Relaxed structures from a DFT study of one NH3 molecule on free-standing graphene with a six-atom hole (one ring) whose 6 rim atoms are replaced by O

They can include metastable forms, forms that only their symmetry keeps from distorting, and reference structures, such as a clean host or a free molecule. Many lattices were held, and may come from another functional. Learned potentials proposed many of the starting structures, and made any amorphous part.

A sheet (60 C, 3 H, 1 N and 6 O atoms), relaxed in r2SCAN+rVV10:
70
Lattice="14.7365 0 0 -7.3683 12.7622 0 0 0 14" pbc="T T F"
C 3.647 0.703 5.781
C 6.127 0.708 5.783
C 8.609 0.708 5.785
C 11.09 0.704 5.785
O 2.445 1.412 5.784
C 4.89 1.403 5.783
C 7.368 1.422 5.785
C 9.846 1.404 5.786
O 12.291 1.412 5.785
O 0 2.825 5.785
C 2.432 2.807 5.784
C 4.901 2.83 5.784
C 7.368 2.83 5.785
C 9.835 2.83 5.786
C 12.304 2.806 5.787
C -1.214 3.51 5.787
C 1.213 3.51 5.784
C 3.659 3.534 5.783
C 6.127 3.539 5.784
C 8.608 3.539 5.786
C 11.076 3.534 5.787
C -1.231 4.937 5.787
C 1.229 4.937 5.785
C 3.676 4.953 5.783
C 6.134 4.967 5.783
C 8.602 4.967 5.785
C 11.06 4.953 5.788
C -2.451 5.661 5.788
C -0.001 5.66 5.786
C 2.45 5.66 5.784
C 4.914 5.671 5.782
C 7.368 5.687 5.783
C 9.821 5.672 5.787
C -2.455 7.093 5.787
C -0.001 7.077 5.785
C 2.453 7.092 5.783
C 4.917 7.103 5.781
C 7.368 7.104 5.78
C 9.818 7.104 5.785
C -3.693 7.811 5.785
C -1.235 7.796 5.785
C 1.234 7.796 5.784
C 3.692 7.81 5.782
C 6.138 7.826 5.778
C 8.597 7.828 5.781
C -3.71 9.231 5.782
C -1.241 9.225 5.783
C 1.24 9.225 5.784
C 3.708 9.229 5.782
C 6.154 9.252 5.774
C 8.581 9.255 5.776
C -2.468 9.933 5.781
C -0.001 9.934 5.784
C 2.467 9.933 5.783
O 7.366 9.938 5.761
C -4.937 9.959 5.776
C 4.936 9.955 5.779
C 0 11.342 5.784
O -4.922 11.352 5.76
C -2.478 11.36 5.78
C 2.478 11.36 5.784
O 4.923 11.35 5.783
C -3.722 12.058 5.775
C -1.242 12.055 5.783
C 1.241 12.055 5.784
C 3.721 12.06 5.784
H 0.807 0.27 7.149
H 6.843 12.131 7.128
N -7.222 12.561 7.76
H 14.374 0.536 8.24

A sheet (60 C, 3 H, 1 N and 6 O atoms), relaxed in r2SCAN+rVV10:
70
Lattice="14.7365 0 0 -7.3683 12.7622 0 0 0 14" pbc="T T F"
C 3.638 0.702 5.813
C 6.12 0.706 5.823
C 8.603 0.706 5.825
C 11.085 0.702 5.824
O 2.44 1.412 5.797
C 4.883 1.401 5.819
C 7.362 1.419 5.824
C 9.841 1.401 5.824
O 12.286 1.41 5.822
O -0.005 2.822 5.82
C 2.428 2.804 5.811
C 4.895 2.828 5.818
C 7.362 2.827 5.823
C 9.83 2.828 5.823
C 12.298 2.804 5.822
C -1.22 3.508 5.821
C 1.21 3.509 5.817
C 3.655 3.532 5.816
C 6.122 3.536 5.82
C 8.603 3.536 5.823
C 11.071 3.531 5.822
C -1.235 4.934 5.821
C 1.225 4.935 5.82
C 3.671 4.951 5.819
C 6.128 4.965 5.82
C 8.596 4.964 5.821
C 11.055 4.95 5.821
C -2.456 5.658 5.821
C -0.006 5.657 5.821
C 2.446 5.658 5.82
C 4.909 5.669 5.82
C 7.362 5.685 5.821
C 9.816 5.669 5.821
C -2.459 7.09 5.82
C -0.006 7.074 5.822
C 2.448 7.09 5.822
C 4.912 7.101 5.821
C 7.363 7.101 5.82
C 9.814 7.1 5.819
C -3.698 7.808 5.819
C -1.24 7.794 5.821
C 1.228 7.794 5.822
C 3.686 7.808 5.822
C 6.133 7.824 5.82
C 8.593 7.824 5.818
C -3.714 9.227 5.815
C -1.247 9.223 5.821
C 1.234 9.223 5.823
C 3.702 9.227 5.822
C 6.148 9.251 5.819
C 8.578 9.25 5.815
C -2.473 9.931 5.817
C -0.006 9.931 5.823
C 2.461 9.931 5.824
O 7.363 9.937 5.817
C -4.941 9.955 5.81
C 4.93 9.955 5.821
O -4.929 11.347 5.796
C -0.007 11.34 5.824
O 4.917 11.348 5.821
C -2.486 11.358 5.818
C 2.472 11.358 5.825
C -3.73 12.057 5.812
C -1.248 12.053 5.823
C 1.235 12.053 5.825
C 3.716 12.057 5.824
H 0.26 0.775 7.13
H 7.562 11.932 7.166
N -7.148 12.748 7.77
H 14.039 0.034 8.204

A sheet (60 C, 3 H, 1 N and 6 O atoms), relaxed in r2SCAN+rVV10:
70
Lattice="14.7365 0 0 -7.3683 12.7622 0 0 0 14" pbc="T T F"
H 14.156 0.195 5.793
N -7.095 12.587 6.2
H 0.677 0.588 6.734
H 7.342 11.916 6.902
C 3.653 0.693 8.184
C 6.133 0.698 8.179
C 8.617 0.698 8.178
C 11.098 0.694 8.177
O 2.452 1.404 8.189
C 4.896 1.393 8.181
C 7.375 1.411 8.179
C 9.854 1.393 8.177
O 12.298 1.402 8.176
O 0.008 2.815 8.178
C 2.44 2.798 8.185
C 4.908 2.82 8.182
C 7.375 2.819 8.179
C 9.843 2.82 8.178
C 12.312 2.796 8.177
C -1.207 3.5 8.178
C 1.222 3.501 8.182
C 3.667 3.524 8.184
C 6.135 3.528 8.181
C 8.616 3.528 8.179
C 11.084 3.523 8.177
C -1.223 4.927 8.178
C 1.237 4.928 8.181
C 3.683 4.943 8.183
C 11.068 4.943 8.178
C 6.141 4.957 8.182
C 8.61 4.957 8.18
C 0.007 5.65 8.179
C -2.444 5.65 8.179
C 2.458 5.651 8.182
C 4.922 5.661 8.183
C 7.376 5.677 8.182
C 9.829 5.661 8.18
C -2.447 7.082 8.179
C 0.007 7.067 8.18
C 2.461 7.082 8.181
C 4.924 7.093 8.183
C 7.376 7.094 8.184
C 9.826 7.093 8.181
C -3.685 7.801 8.181
C -1.227 7.786 8.18
C 1.241 7.786 8.18
C 3.699 7.8 8.182
C 6.145 7.816 8.185
C 8.605 7.817 8.183
C -3.702 9.22 8.184
C -1.234 9.215 8.181
C 1.247 9.215 8.18
C 3.715 9.219 8.181
C 6.16 9.242 8.187
C 8.59 9.243 8.187
C -4.929 9.948 8.19
C -2.461 9.923 8.184
C 0.007 9.924 8.18
C 2.474 9.923 8.179
C 4.942 9.946 8.183
O 7.374 9.928 8.194
O -4.915 11.34 8.207
C -2.472 11.35 8.183
C 0.007 11.332 8.179
C 2.486 11.35 8.178
O 4.93 11.34 8.18
C -3.717 12.048 8.188
C -1.235 12.045 8.18
C 1.248 12.045 8.178
C 3.729 12.049 8.178
